Relaxed crystal structures

Ti2TaSb2 (P4/mbm), relaxed in r2SCAN:
{"group": "P4/mbm", "cell": {"a": 7.312, "c": 3.614}, "sites": [["Ti", "4g", 0.1487, 0.6487, 0], ["Ta", "2b", 0, 0, 0.5], ["Sb", "4h", 0.3511, 0.8511, 0.5]]}
